Relaxed crystal structures

CrF3 (Imma), relaxed in HSE06:
{"group": "Imma", "cell": {"a": 5.373, "b": 7.372, "c": 5.203}, "sites": [["Cr", "4a", 0, 0, 0], ["F", "4e", 0, 0.25, 0.0945], ["F", "8g", 0.25, -0.0474, 0.25]]}

CrF3 (Fddd), relaxed in r2SCAN+U:
{"group": "Fddd", "origin": 1, "cell": {"a": 5.499, "b": 8.482, "c": 16.729}, "sites": [["Cr", "16g", 0, 0, 0.1713], ["F", "16f", 0, 0.2491, 0], ["F", "32h", 0.0091, 0.2259, 0.1612]]}
